Relaxed structures: Fm-3m Yb(110) on P-4m2 HgCdTe2(112) [zincblende (110)]

3 cells of Yb(110) on 1 of HgCdTe2(112), with [1-1-2] along [1-10]; the film is strained by −0.2% and −0.5% in the plane and +0.3% along its normal. The learned potential PET-MAD placed the film on the substrate, for up to three pairs of terminations. DFT then relaxed up to 6 Å on each side of the interface, with the rest of the substrate held and the rest of the film rigid, and the same atoms of each slab alone.

The interface (10 Cd, 10 Hg, 20 Te and 21 Yb atoms), relaxed in r2SCAN+rVV10:
61
Lattice="6.518 0 0 0 9.2441 0 0 0 48" pbc="T T F"
Te 4.772 6.883 6.724
Te 4.724 2.278 6.769
Hg 6.069 9.223 7.543
Cd 6.079 4.57 7.569
Cd 3.315 2.249 9.208
Hg 3.407 6.884 9.164
Te 1.703 4.575 9.321
Te 1.679 9.176 9.319
Te 4.888 2.227 11.586
Hg 0 4.543 11.591
Te 4.888 6.859 11.596
Cd 0 9.165 11.591
Hg 3.259 2.245 13.902
Te 1.629 4.561 13.907
Cd 3.259 6.867 13.902
Te 1.629 9.173 13.897
Te 4.888 2.263 16.218
Cd 0 4.569 16.213
Te 4.888 6.875 16.208
Hg 0 9.191 16.213
Cd 3.259 2.272 18.524
Te 1.629 4.578 18.519
Hg 3.259 6.894 18.524
Te 1.629 9.21 18.529
Te 4.888 2.28 20.83
Hg 0 4.596 20.835
Te 4.888 6.912 20.84
Cd 0 9.218 20.835
Hg 3.259 2.298 23.146
Cd 3.259 6.92 23.146
Te 1.629 9.226 23.141
Te 1.629 4.614 23.151
Hg 6.236 0.038 25.122
Cd 6.22 4.572 25.247
Te 4.663 6.931 25.632
Te 4.577 2.257 25.742
Te 1.661 4.54 27.218
Yb 4.464 9.142 27.868
Te 1.249 0.064 28.403
Cd 5.654 3.41 28.711
Hg 3.817 6.048 29.045
Yb 0.411 6.399 29.244
Yb 2.574 2.767 29.462
Yb 6.249 1.288 31.043
Yb 2.789 8.102 31.116
Yb 4.72 4.648 31.467
Yb 1.406 4.708 32.829
Yb 3.373 1.668 33.144
Yb 5.799 7.719 33.112
Yb 0.246 1.631 34.804
Yb 4.591 4.713 34.804
Yb 2.418 7.794 34.804
Yb 3.511 1.629 36.824
Yb 1.338 4.71 36.824
Yb 5.683 7.792 36.824
Yb 0.254 1.633 38.754
Yb 4.599 4.715 38.754
Yb 2.426 7.796 38.754
Yb 3.518 1.635 40.736
Yb 1.345 4.717 40.736
Yb 5.69 7.798 40.736

The slab of P-4m2 HgCdTe2(112) [zincblende (110)] alone (10 Cd, 10 Hg and 20 Te atoms), relaxed in r2SCAN+rVV10:
40
Lattice="6.518 0 0 0 9.2441 0 0 0 34.56" pbc="T T F"
Te 4.772 6.883 6.636
Te 4.724 2.278 6.681
Cd 6.079 4.57 7.482
Hg 6.069 9.223 7.455
Cd 3.315 2.249 9.12
Hg 3.407 6.884 9.076
Te 1.703 4.575 9.233
Te 1.679 9.176 9.231
Te 4.888 2.227 11.498
Hg 0 4.543 11.503
Te 4.888 6.859 11.508
Cd 0 9.165 11.503
Hg 3.259 2.245 13.814
Te 1.629 4.561 13.819
Cd 3.259 6.867 13.814
Te 1.629 9.173 13.809
Te 4.888 2.263 16.13
Cd 0 4.569 16.125
Te 4.888 6.875 16.12
Hg 0 9.191 16.125
Cd 3.259 2.272 18.436
Te 1.629 4.578 18.431
Hg 3.259 6.894 18.436
Te 1.629 9.21 18.441
Te 4.888 2.28 20.742
Hg 0 4.596 20.747
Cd 0 9.218 20.747
Te 4.888 6.912 20.752
Hg 3.259 2.298 23.058
Te 1.629 4.614 23.063
Cd 3.259 6.92 23.058
Te 1.629 9.226 23.053
Te 4.965 2.276 25.313
Te 4.947 6.918 25.318
Cd 0.062 4.604 25.451
Hg 0.135 9.211 25.489
Cd 2.818 2.282 27.051
Hg 2.798 6.886 27.077
Te 1.496 4.575 27.868
Te 1.533 9.217 27.904

The strained slab of Fm-3m Yb(110) alone (21 Yb atoms), relaxed in r2SCAN+rVV10:
21
Lattice="6.518 0 0 0 9.2441 0 0 0 25.6" pbc="T T F"
Yb 3.393 1.624 7.358
Yb 1.214 4.701 7.358
Yb 5.56 7.783 7.357
Yb 0.132 1.621 9.195
Yb 4.475 4.703 9.195
Yb 2.302 7.784 9.194
Yb 3.392 1.62 11
Yb 1.218 4.701 11.001
Yb 5.564 7.783 10.999
Yb 0.135 1.617 12.796
Yb 4.48 4.699 12.796
Yb 2.307 7.78 12.796
Yb 3.4 1.615 14.815
Yb 1.227 4.696 14.815
Yb 5.572 7.778 14.815
Yb 0.143 1.619 16.745
Yb 4.488 4.701 16.745
Yb 2.316 7.782 16.745
Yb 3.407 1.621 18.727
Yb 1.234 4.703 18.727
Yb 5.58 7.784 18.727
